Relaxed crystal structures

Y3Os (Pnma), relaxed in r2SCAN:
{"group": "Pnma", "cell": {"a": 7.396, "b": 9.101, "c": 6.387}, "sites": [["Y", "4c", 0.044, 0.25, 0.1302], ["Y", "8d", 0.1728, 0.0642, 0.6697], ["Os", "4c", 0.3838, 0.25, 0.965]]}

Y3Rh (Pnma), relaxed in r2SCAN:
{"group": "Pnma", "cell": {"a": 7.147, "b": 9.604, "c": 6.357}, "sites": [["Y", "4c", 0.0391, 0.25, 0.1406], ["Y", "8d", 0.1725, 0.0652, 0.6752], ["Rh", "4c", 0.3809, 0.25, 0.9439]]}

Y3Sn (Pm-3m), relaxed in r2SCAN:
{"group": "Pm-3m", "cell": {"a": 4.864}, "sites": [["Sn", "1a", 0, 0, 0], ["Y", "3c", 0, 0.5, 0.5]]}

Y3Sn (I-4), relaxed in r2SCAN:
{"group": "I-4", "cell": {"a": 12.532, "c": 6.282}, "sites": [["Y", "8g", 0.0831, 0.1086, 0.2451], ["Y", "8g", 0.3583, 0.0301, 0.9826], ["Y", "8g", 0.1793, 0.2175, 0.7483], ["Sn", "8g", 0.2976, 0.0409, 0.4787]]}
